Relaxed structures from a DFT study of N at the Σ3 (112)[1-10] symmetric tilt grain boundary in bcc Mo

They can include metastable forms and reference structures, such as a clean host or a free molecule. Learned potentials proposed many of the starting structures, and made any amorphous part.

A slab (Mo120N), relaxed in r2SCAN with the first 18 atoms held:
121
Lattice="8.9117 0 0 4.4559 8.186 0 0 0 37.14" pbc="T T F"
Mo 4.454 2.361 16.59
Mo 8.91 2.361 16.59
Mo 4.454 5.09 16.59
Mo 8.91 5.09 16.59
Mo 4.454 7.818 16.59
Mo 8.91 7.818 16.59
Mo 2.226 0.507 17.919
Mo 6.682 0.507 17.919
Mo 2.226 3.236 17.919
Mo 6.682 3.236 17.919
Mo 6.682 5.965 17.919
Mo 11.138 5.965 17.919
Mo 4.454 2.205 19.281
Mo 8.91 2.205 19.281
Mo 4.454 4.934 19.281
Mo 8.91 4.934 19.281
Mo 4.454 7.663 19.281
Mo 8.91 7.663 19.281
Mo 4.452 0.482 6.511
Mo 8.908 0.482 6.511
Mo 4.452 3.211 6.511
Mo 8.908 3.211 6.511
Mo 4.452 5.94 6.511
Mo 8.908 5.94 6.511
Mo 2.224 1.407 7.585
Mo 6.68 1.407 7.585
Mo 6.68 4.136 7.585
Mo 11.136 4.136 7.586
Mo 6.68 6.864 7.586
Mo 11.136 6.864 7.586
Mo 4.454 2.392 8.878
Mo 8.91 2.392 8.879
Mo 4.454 5.121 8.878
Mo 8.91 5.121 8.878
Mo 4.454 7.85 8.878
Mo 8.91 7.85 8.879
Mo 2.226 0.547 10.158
Mo 6.682 0.547 10.158
Mo 2.226 3.275 10.158
Mo 6.682 3.275 10.158
Mo 6.682 6.004 10.158
Mo 11.138 6.004 10.158
Mo 4.454 1.45 11.486
Mo 8.91 1.45 11.486
Mo 4.454 4.179 11.486
Mo 8.91 4.179 11.486
Mo 4.455 6.908 11.486
Mo 8.91 6.908 11.486
Mo 2.226 2.341 12.752
Mo 6.682 2.341 12.752
Mo 6.682 5.07 12.752
Mo 11.138 5.07 12.752
Mo 6.682 7.799 12.752
Mo 11.138 7.798 12.752
Mo 4.454 0.536 14.034
Mo 8.91 0.536 14.034
Mo 4.454 3.264 14.035
Mo 8.91 3.265 14.035
Mo 4.455 5.993 14.034
Mo 8.91 5.993 14.035
Mo 2.226 1.451 15.311
Mo 6.683 1.451 15.31
Mo 6.682 4.18 15.311
Mo 11.138 4.18 15.311
Mo 6.683 6.909 15.311
Mo 11.138 6.908 15.311
Mo 2.226 1.327 20.534
Mo 6.682 1.326 20.534
Mo 2.226 4.055 20.533
Mo 6.682 4.056 20.533
Mo 6.682 6.785 20.533
Mo 11.137 6.784 20.533
Mo 4.454 0.4 21.83
Mo 8.909 0.398 21.832
Mo 4.454 3.128 21.83
Mo 8.91 3.128 21.83
Mo 4.453 5.857 21.829
Mo 8.91 5.857 21.831
Mo 2.225 2.227 23.104
Mo 6.682 2.229 23.102
Mo 6.682 4.958 23.101
Mo 11.139 4.959 23.101
Mo 6.68 7.686 23.105
Mo 11.139 7.688 23.104
Mo 4.452 1.306 24.396
Mo 8.911 1.307 24.398
Mo 4.452 4.037 24.396
Mo 8.911 4.034 24.4
Mo 4.456 6.765 24.402
Mo 8.909 6.767 24.394
Mo 2.224 0.407 25.667
Mo 6.683 0.414 25.663
Mo 2.228 3.137 25.659
Mo 6.681 3.14 25.656
Mo 6.684 5.87 25.663
Mo 11.14 5.869 25.662
Mo 4.445 2.24 26.98
Mo 8.908 2.223 26.993
Mo 4.45 4.971 26.99
Mo 8.923 4.966 26.975
Mo 4.453 7.698 26.998
Mo 8.907 7.694 26.989
Mo 6.681 4.08 28.243
Mo 2.219 1.356 28.258
Mo 6.673 1.362 28.254
Mo 2.238 4.086 28.259
Mo 6.675 6.776 28.259
Mo 11.15 6.837 28.263
Mo 8.889 3.155 29.522
Mo 8.955 5.839 29.535
Mo 4.433 0.388 29.558
Mo 4.46 3.105 29.552
Mo 4.456 5.821 29.559
Mo 8.923 0.382 29.706
Mo 6.653 2.205 30.627
Mo 11.148 4.936 30.636
Mo 11.111 7.673 30.631
Mo 2.125 2.207 30.657
Mo 6.708 4.839 30.661
Mo 6.789 7.429 30.72
N 1.19 0.66 31.377

A slab (Mo120N), relaxed in r2SCAN with the first 18 atoms held:
121
Lattice="8.9117 0 0 4.4559 8.186 0 0 0 37.14" pbc="T T F"
Mo 4.454 2.361 16.59
Mo 8.91 2.361 16.59
Mo 4.454 5.09 16.59
Mo 8.91 5.09 16.59
Mo 4.454 7.818 16.59
Mo 8.91 7.818 16.59
Mo 2.226 0.507 17.919
Mo 6.682 0.507 17.919
Mo 2.226 3.236 17.919
Mo 6.682 3.236 17.919
Mo 6.682 5.965 17.919
Mo 11.138 5.965 17.919
Mo 4.454 2.205 19.281
Mo 8.91 2.205 19.281
Mo 4.454 4.934 19.281
Mo 8.91 4.934 19.281
Mo 4.454 7.663 19.281
Mo 8.91 7.663 19.281
Mo 4.452 0.483 6.511
Mo 8.908 0.483 6.511
Mo 4.452 3.212 6.511
Mo 8.908 3.212 6.511
Mo 4.452 5.94 6.511
Mo 8.908 5.941 6.511
Mo 2.225 1.408 7.585
Mo 6.68 1.408 7.586
Mo 6.68 4.136 7.585
Mo 11.136 4.136 7.586
Mo 6.68 6.865 7.585
Mo 11.136 6.865 7.585
Mo 4.454 2.393 8.878
Mo 8.91 2.393 8.878
Mo 4.454 5.122 8.878
Mo 8.91 5.122 8.878
Mo 4.454 7.85 8.878
Mo 8.91 7.85 8.878
Mo 2.227 0.547 10.158
Mo 6.682 0.547 10.158
Mo 2.226 3.276 10.158
Mo 6.682 3.276 10.158
Mo 6.682 6.005 10.158
Mo 11.138 6.005 10.158
Mo 4.454 1.451 11.486
Mo 8.91 1.451 11.486
Mo 4.454 4.18 11.486
Mo 8.91 4.18 11.486
Mo 4.454 6.908 11.486
Mo 8.91 6.908 11.486
Mo 2.226 2.342 12.752
Mo 6.682 2.342 12.752
Mo 6.682 5.07 12.752
Mo 11.138 5.071 12.752
Mo 6.682 7.799 12.752
Mo 11.138 7.799 12.752
Mo 4.454 0.536 14.034
Mo 8.91 0.536 14.034
Mo 4.454 3.265 14.034
Mo 8.91 3.265 14.034
Mo 4.454 5.994 14.034
Mo 8.91 5.994 14.034
Mo 2.227 1.451 15.311
Mo 6.682 1.451 15.311
Mo 6.682 4.18 15.311
Mo 11.138 4.18 15.311
Mo 6.682 6.909 15.311
Mo 11.138 6.909 15.311
Mo 2.226 1.326 20.534
Mo 6.682 1.326 20.534
Mo 2.226 4.054 20.534
Mo 6.682 4.056 20.536
Mo 6.682 6.784 20.532
Mo 11.138 6.783 20.534
Mo 4.455 0.399 21.83
Mo 8.91 0.399 21.83
Mo 4.454 3.125 21.831
Mo 8.911 3.125 21.831
Mo 4.453 5.856 21.831
Mo 8.912 5.856 21.83
Mo 2.227 2.226 23.106
Mo 6.683 2.226 23.102
Mo 6.683 4.951 23.095
Mo 11.139 4.954 23.104
Mo 6.683 7.681 23.103
Mo 11.139 7.684 23.1
Mo 4.455 1.301 24.397
Mo 8.912 1.301 24.397
Mo 4.456 4.033 24.399
Mo 8.911 4.033 24.398
Mo 4.457 6.761 24.393
Mo 8.909 6.761 24.393
Mo 2.227 0.415 25.665
Mo 6.683 0.406 25.661
Mo 2.227 3.132 25.666
Mo 6.684 3.136 25.663
Mo 6.684 5.871 25.672
Mo 11.139 5.863 25.659
Mo 4.445 2.232 26.988
Mo 8.921 2.232 26.988
Mo 4.444 4.952 26.986
Mo 8.921 4.952 26.986
Mo 4.455 7.688 26.997
Mo 8.911 7.689 26.997
Mo 6.684 6.759 28.207
Mo 2.227 1.321 28.284
Mo 6.683 1.353 28.26
Mo 2.227 4.077 28.272
Mo 6.683 4.074 28.252
Mo 11.139 6.809 28.257
Mo 4.449 0.362 29.533
Mo 8.916 0.361 29.531
Mo 4.477 5.832 29.548
Mo 8.887 5.831 29.547
Mo 4.456 3.112 29.56
Mo 8.908 3.111 29.56
Mo 6.683 2.168 30.62
Mo 11.139 4.951 30.641
Mo 11.139 7.638 30.615
Mo 6.682 4.884 30.652
Mo 6.682 7.593 30.73
Mo 2.228 2.235 30.766
N 2.249 0.809 31.972

A slab (Mo120N), relaxed in r2SCAN with the first 18 atoms held:
121
Lattice="8.9117 0 0 4.4559 8.186 0 0 0 37.14" pbc="T T F"
Mo 4.454 2.361 16.59
Mo 8.91 2.361 16.59
Mo 4.454 5.09 16.59
Mo 8.91 5.09 16.59
Mo 4.454 7.818 16.59
Mo 8.91 7.818 16.59
Mo 2.226 0.507 17.919
Mo 6.682 0.507 17.919
Mo 2.226 3.236 17.919
Mo 6.682 3.236 17.919
Mo 6.682 5.965 17.919
Mo 11.138 5.965 17.919
Mo 4.454 2.205 19.281
Mo 8.91 2.205 19.281
Mo 4.454 4.934 19.281
Mo 8.91 4.934 19.281
Mo 4.454 7.663 19.281
Mo 8.91 7.663 19.281
N 8.927 1.848 5.174
Mo 8.906 0.446 6.418
Mo 8.91 3.274 6.381
Mo 4.453 0.491 6.533
Mo 4.452 3.205 6.527
Mo 4.451 5.923 6.496
Mo 8.907 5.991 6.507
Mo 2.22 1.402 7.611
Mo 6.686 1.401 7.614
Mo 6.677 4.15 7.584
Mo 11.138 4.151 7.584
Mo 6.656 6.872 7.597
Mo 11.158 6.872 7.597
Mo 4.453 2.392 8.885
Mo 8.91 2.362 8.86
Mo 4.454 5.114 8.892
Mo 8.909 5.118 8.873
Mo 4.454 7.8 8.938
Mo 8.909 7.848 8.889
Mo 2.226 0.543 10.15
Mo 6.683 0.542 10.15
Mo 2.216 3.272 10.159
Mo 6.693 3.272 10.159
Mo 6.691 5.992 10.161
Mo 11.128 5.991 10.161
Mo 4.454 1.449 11.486
Mo 8.91 1.457 11.482
Mo 4.454 4.178 11.484
Mo 8.91 4.174 11.481
Mo 4.455 6.912 11.477
Mo 8.91 6.905 11.488
Mo 2.225 2.338 12.752
Mo 6.683 2.339 12.752
Mo 6.682 5.071 12.752
Mo 11.138 5.071 12.752
Mo 6.68 7.798 12.756
Mo 11.139 7.799 12.756
Mo 4.454 0.535 14.038
Mo 8.911 0.533 14.036
Mo 4.454 3.263 14.036
Mo 8.909 3.263 14.033
Mo 4.454 5.989 14.043
Mo 8.91 5.99 14.035
Mo 2.227 1.452 15.313
Mo 6.682 1.451 15.313
Mo 6.683 4.178 15.312
Mo 11.137 4.178 15.312
Mo 6.683 6.908 15.313
Mo 11.138 6.908 15.313
Mo 2.227 1.326 20.534
Mo 6.683 1.326 20.534
Mo 2.227 4.055 20.534
Mo 6.683 4.055 20.534
Mo 6.683 6.783 20.534
Mo 11.138 6.784 20.534
Mo 4.455 0.399 21.832
Mo 8.911 0.399 21.832
Mo 4.455 3.127 21.832
Mo 8.911 3.127 21.832
Mo 4.455 5.856 21.832
Mo 8.911 5.856 21.832
Mo 2.228 2.228 23.104
Mo 6.684 2.228 23.104
Mo 6.684 4.956 23.104
Mo 11.139 4.956 23.104
Mo 6.684 7.685 23.103
Mo 11.139 7.685 23.103
Mo 4.456 1.305 24.397
Mo 8.912 1.304 24.397
Mo 4.456 4.033 24.397
Mo 8.912 4.033 24.398
Mo 4.456 6.762 24.397
Mo 8.912 6.762 24.397
Mo 2.228 0.41 25.661
Mo 6.684 0.41 25.661
Mo 2.228 3.138 25.661
Mo 6.684 3.138 25.661
Mo 6.684 5.867 25.661
Mo 11.14 5.867 25.661
Mo 4.456 2.237 26.988
Mo 8.912 2.237 26.989
Mo 4.456 4.965 26.988
Mo 8.912 4.965 26.989
Mo 4.456 7.694 26.989
Mo 8.912 7.694 26.988
Mo 2.228 1.354 28.266
Mo 6.684 1.354 28.266
Mo 2.229 4.082 28.266
Mo 6.684 4.082 28.266
Mo 6.684 6.811 28.266
Mo 11.14 6.811 28.266
Mo 4.456 0.37 29.558
Mo 8.912 0.37 29.558
Mo 4.456 3.098 29.558
Mo 8.912 3.098 29.558
Mo 4.456 5.827 29.558
Mo 8.912 5.827 29.558
Mo 2.229 2.175 30.636
Mo 6.684 2.175 30.636
Mo 6.684 4.903 30.636
Mo 11.14 4.903 30.636
Mo 6.684 7.632 30.636
Mo 11.14 7.632 30.636

A slab (Mo120N), relaxed in r2SCAN with the first 18 atoms held:
121
Lattice="8.9117 0 0 4.4559 8.186 0 0 0 37.14" pbc="T T F"
Mo 4.454 2.361 16.59
Mo 8.91 2.361 16.59
Mo 4.454 5.09 16.59
Mo 8.91 5.09 16.59
Mo 4.454 7.818 16.59
Mo 8.91 7.818 16.59
Mo 2.226 0.507 17.919
Mo 6.682 0.507 17.919
Mo 2.226 3.236 17.919
Mo 6.682 3.236 17.919
Mo 6.682 5.965 17.919
Mo 11.138 5.965 17.919
Mo 4.454 2.205 19.281
Mo 8.91 2.205 19.281
Mo 4.454 4.934 19.281
Mo 8.91 4.934 19.281
Mo 4.454 7.663 19.281
Mo 8.91 7.663 19.281
Mo 4.453 0.483 6.511
Mo 8.908 0.483 6.511
Mo 4.453 3.211 6.511
Mo 8.908 3.211 6.511
Mo 4.453 5.94 6.511
Mo 8.908 5.94 6.511
Mo 2.225 1.407 7.586
Mo 6.681 1.407 7.586
Mo 6.681 4.136 7.586
Mo 11.136 4.136 7.586
Mo 6.681 6.865 7.586
Mo 11.136 6.865 7.586
Mo 4.454 2.393 8.879
Mo 8.91 2.393 8.879
Mo 4.454 5.121 8.879
Mo 8.91 5.121 8.879
Mo 4.454 7.85 8.879
Mo 8.91 7.85 8.879
Mo 2.227 0.547 10.158
Mo 6.682 0.547 10.158
Mo 2.227 3.276 10.158
Mo 6.682 3.276 10.158
Mo 6.683 6.004 10.158
Mo 11.138 6.004 10.158
Mo 4.455 1.45 11.486
Mo 8.911 1.451 11.486
Mo 4.455 4.179 11.486
Mo 8.91 4.179 11.486
Mo 4.455 6.908 11.486
Mo 8.91 6.908 11.486
Mo 2.226 2.341 12.752
Mo 6.682 2.341 12.752
Mo 6.682 5.07 12.752
Mo 11.138 5.07 12.752
Mo 6.682 7.799 12.752
Mo 11.138 7.799 12.752
Mo 4.454 0.536 14.034
Mo 8.911 0.536 14.034
Mo 4.455 3.264 14.034
Mo 8.91 3.265 14.034
Mo 4.455 5.993 14.034
Mo 8.911 5.994 14.034
Mo 2.227 1.451 15.311
Mo 6.683 1.451 15.311
Mo 6.682 4.18 15.311
Mo 11.138 4.18 15.311
Mo 6.683 6.908 15.311
Mo 11.138 6.908 15.311
Mo 2.226 1.327 20.535
Mo 6.682 1.327 20.535
Mo 2.225 4.055 20.534
Mo 6.682 4.056 20.534
Mo 6.681 6.785 20.535
Mo 11.138 6.785 20.535
Mo 4.454 0.402 21.828
Mo 8.91 0.402 21.83
Mo 4.454 3.129 21.834
Mo 8.909 3.13 21.831
Mo 4.453 5.857 21.831
Mo 8.91 5.859 21.831
Mo 2.226 2.23 23.106
Mo 6.682 2.23 23.106
Mo 6.683 4.959 23.103
Mo 11.137 4.959 23.103
Mo 6.681 7.687 23.105
Mo 11.14 7.688 23.106
Mo 4.454 1.309 24.401
Mo 8.911 1.309 24.396
Mo 4.454 4.035 24.399
Mo 8.91 4.036 24.393
Mo 4.454 6.77 24.393
Mo 8.91 6.775 24.388
Mo 2.226 0.413 25.668
Mo 6.683 0.413 25.668
Mo 2.23 3.138 25.663
Mo 6.679 3.137 25.663
Mo 6.682 5.867 25.663
Mo 11.138 5.867 25.663
Mo 4.454 2.234 27.004
Mo 8.909 2.237 26.982
Mo 4.454 4.97 26.982
Mo 8.91 4.984 26.951
Mo 4.454 7.688 26.987
Mo 8.91 7.708 26.985
Mo 2.209 1.353 28.281
Mo 6.699 1.353 28.282
Mo 2.264 4.074 28.269
Mo 6.644 4.075 28.269
Mo 6.69 6.809 28.262
Mo 11.132 6.81 28.263
Mo 8.909 3.241 29.458
Mo 8.91 5.873 29.53
Mo 8.91 0.304 29.618
Mo 4.453 0.428 29.586
Mo 4.454 3.092 29.592
Mo 4.454 5.822 29.573
Mo 6.669 4.909 30.634
Mo 11.149 4.909 30.634
Mo 6.739 7.565 30.643
Mo 11.081 7.565 30.644
Mo 2.016 2.146 30.687
Mo 6.892 2.145 30.687
N 8.909 1.856 31.035
